Relaxed structures: Fm-3m LiCl(100) on I-42d CuBSe2(110)

8 cells of LiCl(100) on 3 of CuBSe2(110), with [01-1] along [1-10]; the film is strained by +3.8% and +0.6% in the plane and −1.2% along its normal. The learned potential PET-MAD placed the film on the substrate, for up to three pairs of terminations. DFT then relaxed up to 6 Å on each side of the interface, with the rest of the substrate held and the rest of the film rigid, and the same atoms of each slab alone.

The interface (30 B, 64 Cl, 30 Cu, 64 Li and 60 Se atoms), relaxed in r2SCAN+rVV10:
248
Lattice="4.5623 5.8993 0 -13.7233 5.8993 0 0 0 51.2" pbc="T T F"
Se -0.866 0.95 6.534
Se -8.494 6.85 6.534
Se -2.399 6.85 6.534
Se -4.775 3.395 7.188
Se 1.321 3.395 7.188
Se -6.307 9.294 7.188
B -0.532 2.562 7.534
Cu -10.297 5.713 7.465
Cu -4.202 5.713 7.465
Cu 1.894 5.713 7.465
B -8.161 8.461 7.534
B -2.066 8.461 7.534
Cu -0.129 0.221 8.698
Se -7.854 3.617 8.73
Se -1.758 3.617 8.73
Cu -7.757 6.12 8.698
Cu -1.662 6.121 8.698
Se -9.387 9.516 8.73
B -3.735 2.938 8.909
B -11.364 8.837 8.909
B -5.268 8.837 8.909
Se -11.542 6.767 9.117
Se -5.447 6.767 9.117
Se 0.648 6.767 9.117
Se -4.629 3.819 10.609
Se 1.467 3.819 10.609
Se -6.162 9.718 10.609
Cu -6.827 2.962 10.791
Cu -0.732 2.962 10.791
B -10.683 5.894 10.788
B -4.588 5.894 10.788
B 1.508 5.894 10.788
Cu -8.36 8.861 10.791
Se -1.063 0.606 10.923
Se -8.691 6.506 10.923
Se -2.596 6.506 10.923
Se -11.735 6.501 12.467
Se -5.639 6.501 12.467
Se 0.456 6.501 12.467
B 0 0 12.639
Cu -3.814 2.95 12.639
Cu 2.281 2.95 12.639
B -7.628 5.899 12.639
B -1.533 5.899 12.639
Cu -5.347 8.849 12.639
Se -7.71 3.823 12.811
Se -1.615 3.823 12.811
Se -9.243 9.722 12.811
Se -0.848 0.874 14.332
Se -8.476 6.773 14.332
Se -2.381 6.773 14.332
B -6.862 2.95 14.504
B -0.767 2.95 14.504
Cu -10.676 5.899 14.504
Cu -4.581 5.899 14.504
Cu 1.515 5.899 14.504
B -8.395 8.849 14.504
Se -4.873 3.551 14.676
Se 1.222 3.551 14.676
Se -6.406 9.45 14.676
Se -7.92 3.551 16.196
Se -1.825 3.551 16.196
Se -9.453 9.45 16.196
Cu 0 0 16.368
B -3.814 2.95 16.368
B 2.281 2.95 16.368
Cu -7.628 5.899 16.368
Cu -1.533 5.899 16.368
B -5.347 8.849 16.368
Se -11.524 6.773 16.54
Se -5.429 6.773 16.54
Se 0.666 6.773 16.54
Se -4.662 3.823 18.061
Se 1.433 3.823 18.061
Se -6.195 9.722 18.061
Cu -6.862 2.95 18.233
Cu -0.767 2.95 18.233
B -10.676 5.899 18.233
B -4.581 5.899 18.233
B 1.515 5.899 18.233
Cu -8.395 8.849 18.233
Se -1.059 0.601 18.405
Se -8.687 6.501 18.405
Se -2.592 6.501 18.405
Se -11.742 6.499 19.946
Se 0.446 6.496 19.945
Se -5.643 6.493 19.953
Cu -3.797 2.953 20.096
B -7.639 5.884 20.085
B -1.55 5.883 20.086
B 4.55 5.882 20.084
Cu -5.324 8.849 20.091
Cu -11.421 8.855 20.088
Se -7.689 3.811 20.268
Se -1.597 3.81 20.264
Se -9.223 9.711 20.266
Se -0.861 0.867 21.753
Se -8.488 6.775 21.752
Se -2.405 6.765 21.76
B -6.798 2.941 21.963
B -0.691 2.94 21.952
B -8.322 8.846 21.959
Se 1.274 3.623 22.14
Se -6.363 9.543 22.134
Se -4.829 3.614 22.152
Cu -4.692 6.096 22.182
Cu -10.789 6.159 22.176
Cu 1.394 6.152 22.169
B -3.585 2.482 23.268
B -11.211 8.389 23.27
B -5.151 8.446 23.294
Cu -7.362 5.696 23.49
Cu -1.237 5.667 23.457
Cu -8.892 11.577 23.483
Se -1.743 3.337 23.684
Se -9.378 9.249 23.694
Se -3.297 9.27 23.692
Se -11.588 6.801 24.298
Se -5.495 6.828 24.287
Se 0.615 6.792 24.303
Cl -5.484 4.439 27.016
Cl -13.567 5.941 27.03
Cl -8.339 6.674 26.973
Cl -6.063 9.654 26.951
Cl -0.386 5.167 27.108
Li -10.839 6.347 27.112
Cl -3.166 7.412 27.096
Cl -11.227 8.954 27.066
Li -8.652 9.261 27.136
Cl -2.634 2.304 27.171
Li -0.098 2.625 27.217
Li -8.037 4.096 27.175
Li 2.209 5.607 27.213
Li -5.737 7.085 27.153
Li -0.66 7.816 27.231
Li -2.927 4.852 27.252
Li -13.504 5.942 29.544
Li -8.356 6.688 29.524
Li -6.082 9.649 29.514
Li -2.638 2.265 29.606
Cl -0.053 2.617 29.628
Cl -8.073 4.116 29.588
Li -5.499 4.474 29.55
Cl -2.942 4.853 29.643
Li -0.357 5.201 29.585
Cl 2.211 5.578 29.627
Cl -10.924 6.315 29.561
Cl -5.793 7.061 29.576
Li -3.209 7.425 29.571
Cl -0.649 7.794 29.632
Li -11.222 8.906 29.553
Cl -8.632 9.262 29.574
Cl -2.637 2.263 32.1
Li -0.066 2.631 32.1
Li -8.068 4.106 32.1
Cl -5.497 4.475 32.1
Li -2.926 4.843 32.1
Cl -0.356 5.212 32.1
Li 2.215 5.581 32.1
Cl -13.5 5.95 32.1
Li -10.929 6.318 32.1
Cl -8.358 6.687 32.1
Li -5.787 7.056 32.1
Cl -3.216 7.424 32.1
Li -0.645 7.793 32.1
Cl -11.218 8.899 32.1
Li -8.648 9.268 32.1
Cl -6.077 9.637 32.1
Li -2.637 2.263 34.61
Cl -0.066 2.631 34.61
Cl -8.068 4.106 34.61
Li -5.497 4.475 34.61
Cl -2.926 4.843 34.61
Li -0.356 5.212 34.61
Cl 2.215 5.581 34.61
Li -13.5 5.95 34.61
Cl -10.929 6.318 34.61
Li -8.358 6.687 34.61
Cl -5.787 7.056 34.61
Li -3.216 7.424 34.61
Cl -0.645 7.793 34.61
Li -11.218 8.899 34.61
Cl -8.648 9.268 34.61
Li -6.077 9.637 34.61
Cl -2.637 2.263 37.12
Li -0.066 2.631 37.12
Li -8.068 4.106 37.12
Cl -5.497 4.475 37.12
Li -2.926 4.843 37.12
Cl -0.356 5.212 37.12
Li 2.215 5.581 37.12
Cl -13.5 5.95 37.12
Li -10.929 6.318 37.12
Cl -8.358 6.687 37.12
Li -5.787 7.056 37.12
Cl -3.216 7.424 37.12
Li -0.645 7.793 37.12
Cl -11.218 8.899 37.12
Li -8.648 9.268 37.12
Cl -6.077 9.637 37.12
Li -2.637 2.263 39.63
Cl -0.066 2.631 39.63
Cl -8.068 4.106 39.63
Li -5.497 4.475 39.63
Cl -2.926 4.843 39.63
Li -0.356 5.212 39.63
Cl 2.215 5.581 39.63
Li -13.5 5.95 39.63
Cl -10.929 6.318 39.63
Li -8.358 6.687 39.63
Cl -5.787 7.056 39.63
Li -3.216 7.424 39.63
Cl -0.645 7.793 39.63
Li -11.218 8.899 39.63
Cl -8.648 9.268 39.63
Li -6.077 9.637 39.63
Cl -2.638 2.261 42.111
Cl -5.499 4.474 42.111
Cl -0.357 5.211 42.111
Cl -13.501 5.948 42.111
Cl -8.359 6.686 42.111
Cl -3.218 7.423 42.111
Cl -11.22 8.898 42.111
Cl -6.078 9.635 42.111
Li -0.054 2.64 42.175
Li -8.057 4.115 42.175
Li -2.915 4.852 42.175
Li 2.227 5.59 42.175
Li -10.917 6.327 42.175
Li -5.776 7.065 42.175
Li -0.634 7.802 42.175
Li -8.636 9.277 42.175
Li -2.634 2.269 44.512
Li -5.494 4.481 44.512
Li -0.352 5.218 44.512
Li -13.496 5.956 44.512
Li -8.355 6.693 44.512
Li -3.213 7.431 44.512
Li -11.215 8.906 44.512
Li -6.074 9.643 44.512
Cl -0.063 2.632 44.684
Cl -8.066 4.107 44.684
Cl -2.924 4.845 44.684
Cl 2.218 5.582 44.684
Cl -10.926 6.319 44.684
Cl -5.785 7.057 44.684
Cl -0.643 7.794 44.684
Cl -8.645 9.269 44.684

The strained slab of Fm-3m LiCl(100) alone (64 Cl and 64 Li atoms), relaxed in r2SCAN+rVV10:
128
Lattice="4.5623 5.8993 0 -13.7233 5.8993 0 0 0 30.72" pbc="T T F"
Cl -2.64 2.256 6.542
Cl -5.501 4.468 6.542
Cl -0.359 5.206 6.542
Cl -13.503 5.943 6.542
Cl -8.361 6.681 6.542
Cl -3.22 7.418 6.542
Cl -11.222 8.893 6.542
Cl -6.08 9.63 6.542
Li -0.07 2.627 6.714
Li -8.072 4.102 6.714
Li -2.931 4.839 6.714
Li 2.211 5.577 6.714
Li -10.933 6.314 6.714
Li -5.791 7.052 6.714
Li -0.65 7.789 6.714
Li -8.652 9.264 6.714
Li -2.641 2.257 9.051
Cl -0.069 2.625 9.114
Cl -8.071 4.1 9.114
Li -5.501 4.47 9.051
Cl -2.93 4.837 9.114
Li -0.359 5.207 9.051
Cl 2.212 5.575 9.114
Li -13.503 5.944 9.051
Cl -10.932 6.312 9.114
Li -8.362 6.682 9.051
Cl -5.79 7.049 9.114
Li -3.22 7.419 9.051
Cl -0.649 7.787 9.114
Li -11.222 8.894 9.051
Cl -8.651 9.261 9.114
Li -6.081 9.631 9.051
Cl -2.64 2.256 11.594
Li -0.07 2.625 11.594
Li -8.072 4.1 11.594
Cl -5.501 4.468 11.594
Li -2.93 4.837 11.594
Cl -0.359 5.206 11.594
Li 2.212 5.574 11.594
Cl -13.503 5.943 11.594
Li -10.932 6.312 11.594
Cl -8.361 6.681 11.594
Li -5.791 7.049 11.594
Cl -3.22 7.418 11.594
Li -0.649 7.787 11.594
Cl -11.222 8.893 11.594
Li -8.651 9.262 11.594
Cl -6.08 9.63 11.594
Li -2.64 2.256 14.104
Cl -0.07 2.625 14.104
Cl -8.072 4.1 14.104
Li -5.501 4.468 14.104
Cl -2.93 4.837 14.104
Li -0.359 5.206 14.104
Cl 2.212 5.574 14.104
Li -13.503 5.943 14.104
Cl -10.932 6.312 14.104
Li -8.361 6.681 14.104
Cl -5.791 7.049 14.104
Li -3.22 7.418 14.104
Cl -0.649 7.787 14.104
Li -11.222 8.893 14.104
Cl -8.651 9.262 14.104
Li -6.08 9.63 14.104
Cl -2.64 2.256 16.614
Li -0.07 2.625 16.614
Li -8.072 4.1 16.614
Cl -5.501 4.468 16.614
Li -2.93 4.837 16.614
Cl -0.359 5.206 16.614
Li 2.212 5.574 16.614
Cl -13.503 5.943 16.614
Li -10.932 6.312 16.614
Cl -8.361 6.681 16.614
Li -5.791 7.049 16.614
Cl -3.22 7.418 16.614
Li -0.649 7.787 16.614
Cl -11.222 8.893 16.614
Li -8.651 9.262 16.614
Cl -6.08 9.63 16.614
Li -2.64 2.256 19.125
Cl -0.07 2.625 19.125
Cl -8.072 4.1 19.125
Li -5.501 4.468 19.125
Cl -2.93 4.837 19.125
Li -0.359 5.206 19.125
Cl 2.212 5.574 19.125
Li -13.503 5.943 19.125
Cl -10.932 6.312 19.125
Li -8.361 6.681 19.125
Cl -5.791 7.049 19.125
Li -3.22 7.418 19.125
Cl -0.649 7.787 19.125
Li -11.222 8.893 19.125
Cl -8.651 9.262 19.125
Li -6.08 9.63 19.125
Cl -2.642 2.255 21.605
Cl -5.502 4.467 21.605
Cl -0.361 5.205 21.605
Cl -13.505 5.942 21.605
Cl -8.363 6.679 21.605
Cl -3.221 7.417 21.605
Cl -11.223 8.892 21.605
Cl -6.082 9.629 21.605
Li -0.058 2.634 21.669
Li -8.06 4.109 21.669
Li -2.919 4.846 21.669
Li 2.223 5.583 21.669
Li -10.921 6.321 21.669
Li -5.779 7.058 21.669
Li -0.637 7.795 21.669
Li -8.64 9.27 21.669
Li -2.637 2.263 24.006
Li -5.498 4.475 24.006
Li -0.356 5.212 24.006
Li -13.5 5.949 24.006
Li -8.358 6.687 24.006
Li -3.217 7.424 24.006
Li -11.219 8.899 24.006
Li -6.077 9.637 24.006
Cl -0.067 2.626 24.178
Cl -8.069 4.101 24.178
Cl -2.928 4.838 24.178
Cl 2.214 5.575 24.178
Cl -10.93 6.313 24.178
Cl -5.788 7.05 24.178
Cl -0.646 7.788 24.178
Cl -8.649 9.262 24.178
